Relaxed structures from a DFT study of HfO2 (P21/c); baddeleyite structure, axes a < b < c, β = 100°, in compression along [010]

They can include metastable forms, forms that only their symmetry keeps from distorting, and reference structures, such as a clean host or a free molecule. Many lattices were held, and may come from another functional.

The crystal (HfO2), relaxed in r2SCAN with its compressive strain held at 0.8% and its other strains free:
{"group": "P2_1/c", "cell": {"a": 5.127, "b": 5.139, "c": 5.305, "beta": 99.67}, "sites": [["Hf", "4e", 0.2238, 0.5416, 0.2924], ["O", "4e", 0.0517, 0.243, 0.5212], ["O", "4e", 0.4318, 0.6702, 0.6526]]}

The crystal (HfO2), relaxed in r2SCAN with its compressive strain held at 2% and its other strains free:
{"group": "P2_1/c", "cell": {"a": 5.152, "b": 5.077, "c": 5.339, "beta": 99.89}, "sites": [["Hf", "4e", 0.2755, 0.0412, 0.2075], ["O", "4e", 0.0632, 0.1811, 0.8562], ["O", "4e", 0.4494, 0.7446, 0.9771]]}

The crystal (HfO2), relaxed in r2SCAN with its compressive strain held at 4% and its other strains free:
{"group": "P2_1/c", "cell": {"a": 5.186, "b": 4.973, "c": 5.381, "beta": 100.14}, "sites": [["Hf", "4e", 0.2262, 0.5403, 0.2925], ["O", "4e", 0.0486, 0.247, 0.5252], ["O", "4e", 0.4441, 0.6972, 0.6311]]}

The crystal (HfO2), relaxed in r2SCAN with its compressive strain held at 6% and its other strains free:
{"group": "P2_1/c", "cell": {"a": 5.216, "b": 4.869, "c": 5.416, "beta": 100.34}, "sites": [["Hf", "4e", 0.2276, 0.5396, 0.2928], ["O", "4e", 0.0475, 0.2486, 0.5268], ["O", "4e", 0.4489, 0.7085, 0.6226]]}

The crystal (HfO2), relaxed in r2SCAN with its compressive strain held at 8% and its other strains free:
{"group": "P2_1/c", "cell": {"a": 5.247, "b": 4.766, "c": 5.452, "beta": 100.52}, "sites": [["Hf", "4e", 0.2287, 0.5394, 0.2938], ["O", "4e", 0.0481, 0.2497, 0.5285], ["O", "4e", 0.451, 0.7158, 0.6179]]}

The crystal (HfO2), relaxed in r2SCAN with its compressive strain held at 10% and its other strains free:
{"group": "P2_1/c", "cell": {"a": 5.273, "b": 4.662, "c": 5.52, "beta": 99.66}, "sites": [["Hf", "4e", 0.2314, 0.5369, 0.2966], ["O", "4e", 0.0516, 0.2487, 0.0396], ["O", "4e", 0.4502, 0.7212, 0.6135]]}

The crystal (HfO2), relaxed in r2SCAN with its compressive strain held at 9% and its other strains free:
{"group": "P2_1/c", "cell": {"a": 5.26, "b": 4.714, "c": 5.477, "beta": 100.37}, "sites": [["Hf", "4e", 0.2296, 0.5389, 0.2945], ["O", "4e", 0.0492, 0.2497, 0.0319], ["O", "4e", 0.4513, 0.7187, 0.6158]]}

The crystal (HfO2), relaxed in PBEsol with its compressive strain held at 0.8% and its other strains free:
{"group": "P2_1/c", "cell": {"a": 5.115, "b": 5.136, "c": 5.288, "beta": 99.82}, "sites": [["Hf", "4e", 0.2229, 0.5427, 0.7924], ["O", "4e", 0.0523, 0.2426, 0.0199], ["O", "4e", 0.4309, 0.6671, 0.1553]]}

The crystal (HfO2), relaxed in PBEsol with its compressive strain held at 2% and its other strains free:
{"group": "P2_1/c", "cell": {"a": 5.142, "b": 5.074, "c": 5.322, "beta": 100.09}, "sites": [["Hf", "4e", 0.2235, 0.5424, 0.2927], ["O", "4e", 0.0512, 0.2441, 0.5213], ["O", "4e", 0.4358, 0.6774, 0.6471]]}

The crystal (HfO2), relaxed in PBEsol with its compressive strain held at 4% and its other strains free:
{"group": "P2_1/c", "cell": {"a": 5.178, "b": 4.971, "c": 5.368, "beta": 100.4}, "sites": [["Hf", "4e", 0.2748, 0.0417, 0.2074], ["O", "4e", 0.056, 0.1949, 0.8667], ["O", "4e", 0.451, 0.7466, 0.9766]]}

The crystal (HfO2), relaxed in PBEsol with its compressive strain held at 6% and its other strains free:
{"group": "P2_1/c", "cell": {"a": 5.209, "b": 4.867, "c": 5.403, "beta": 100.64}, "sites": [["Hf", "4e", 0.2268, 0.5412, 0.2928], ["O", "4e", 0.0475, 0.2485, 0.5247], ["O", "4e", 0.4498, 0.7082, 0.6235]]}

The crystal (HfO2), relaxed in PBEsol with its compressive strain held at 8% and its other strains free:
{"group": "P2_1/c", "cell": {"a": 5.24, "b": 4.763, "c": 5.437, "beta": 100.88}, "sites": [["Hf", "4e", 0.2721, 0.0411, 0.2062], ["O", "4e", 0.0477, 0.216, 0.8815], ["O", "4e", 0.4523, 0.7495, 0.9741]]}

The crystal (HfO2), relaxed in PBEsol with its compressive strain held at 10% and its other strains free:
{"group": "P2_1/c", "cell": {"a": 5.271, "b": 4.66, "c": 5.477, "beta": 101.1}, "sites": [["Hf", "4e", 0.2288, 0.5416, 0.7952], ["O", "4e", 0.0495, 0.2498, 0.5276], ["O", "4e", 0.4533, 0.7213, 0.1156]]}

The crystal (HfO2), relaxed in PBEsol with its compressive strain held at 11.25% and its other strains free:
{"group": "P2_1/c", "cell": {"a": 5.283, "b": 4.595, "c": 5.529, "beta": 100.25}, "sites": [["Hf", "4e", 0.2309, 0.5401, 0.2969], ["O", "4e", 0.0521, 0.2485, 0.0378], ["O", "4e", 0.4528, 0.7245, 0.6125]]}

The crystal (HfO2), relaxed in PBEsol with its compressive strain held at 11.25% and its other strains free:
{"group": "P2_1/c", "cell": {"a": 5.283, "b": 4.595, "c": 5.544, "beta": 99.74}, "sites": [["Hf", "4e", 0.2682, 0.0383, 0.2017], ["O", "4e", 0.0485, 0.2244, 0.8878], ["O", "4e", 0.4467, 0.7485, 0.4585]]}

The crystal (HfO2), relaxed in PBEsol with its compressive strain held at 11% and its other strains free:
{"group": "P2_1/c", "cell": {"a": 5.281, "b": 4.608, "c": 5.518, "beta": 100.46}, "sites": [["Hf", "4e", 0.2304, 0.5403, 0.7967], ["O", "4e", 0.0517, 0.2489, 0.5355], ["O", "4e", 0.4528, 0.7239, 0.1133]]}

The crystal (HfO2), relaxed in PBEsol with its compressive strain held at 10.74% and its other strains free:
{"group": "P2_1/c", "cell": {"a": 5.276, "b": 4.622, "c": 5.505, "beta": 100.66}, "sites": [["Hf", "4e", 0.2299, 0.5407, 0.2961], ["O", "4e", 0.0509, 0.2491, 0.033], ["O", "4e", 0.4533, 0.7236, 0.6136]]}

The crystal (HfO2), relaxed in RPBE with its compressive strain held at 0.8% and its other strains free:
{"group": "P2_1/c", "cell": {"a": 5.213, "b": 5.196, "c": 5.41, "beta": 99.8}, "sites": [["Hf", "4e", 0.2253, 0.5429, 0.2919], ["O", "4e", 0.0492, 0.2439, 0.5258], ["O", "4e", 0.4361, 0.6786, 0.6452]]}

The crystal (HfO2), relaxed in RPBE with its compressive strain held at 2% and its other strains free:
{"group": "P2_1/c", "cell": {"a": 5.235, "b": 5.133, "c": 5.436, "beta": 99.91}, "sites": [["Hf", "4e", 0.2259, 0.5421, 0.7922], ["O", "4e", 0.0487, 0.2451, 0.027], ["O", "4e", 0.4388, 0.6853, 0.1398]]}

The crystal (HfO2), relaxed in RPBE with its compressive strain held at 4% and its other strains free:
{"group": "P2_1/c", "cell": {"a": 5.267, "b": 5.028, "c": 5.476, "beta": 100.02}, "sites": [["Hf", "4e", 0.2273, 0.5407, 0.2925], ["O", "4e", 0.0481, 0.2471, 0.5295], ["O", "4e", 0.4431, 0.6965, 0.631]]}

The crystal (HfO2), relaxed in RPBE with its compressive strain held at 6% and its other strains free:
{"group": "P2_1/c", "cell": {"a": 5.297, "b": 4.924, "c": 5.52, "beta": 99.92}, "sites": [["Hf", "4e", 0.2288, 0.5393, 0.2934], ["O", "4e", 0.0484, 0.2487, 0.5336], ["O", "4e", 0.4457, 0.7053, 0.6243]]}

The crystal (HfO2), relaxed in RPBE with its compressive strain held at 5% and its other strains free:
{"group": "P2_1/c", "cell": {"a": 5.282, "b": 4.976, "c": 5.498, "beta": 99.97}, "sites": [["Hf", "4e", 0.228, 0.54, 0.2929], ["O", "4e", 0.0482, 0.248, 0.5316], ["O", "4e", 0.4446, 0.7012, 0.6273]]}

The crystal (HfO2), relaxed in RPBE with its compressive strain held at 7% and its other strains free:
{"group": "P2_1/c", "cell": {"a": 5.307, "b": 4.871, "c": 5.555, "beta": 99.37}, "sites": [["Hf", "4e", 0.2304, 0.5372, 0.2945], ["O", "4e", 0.0499, 0.25, 0.54], ["O", "4e", 0.4458, 0.7096, 0.6206]]}
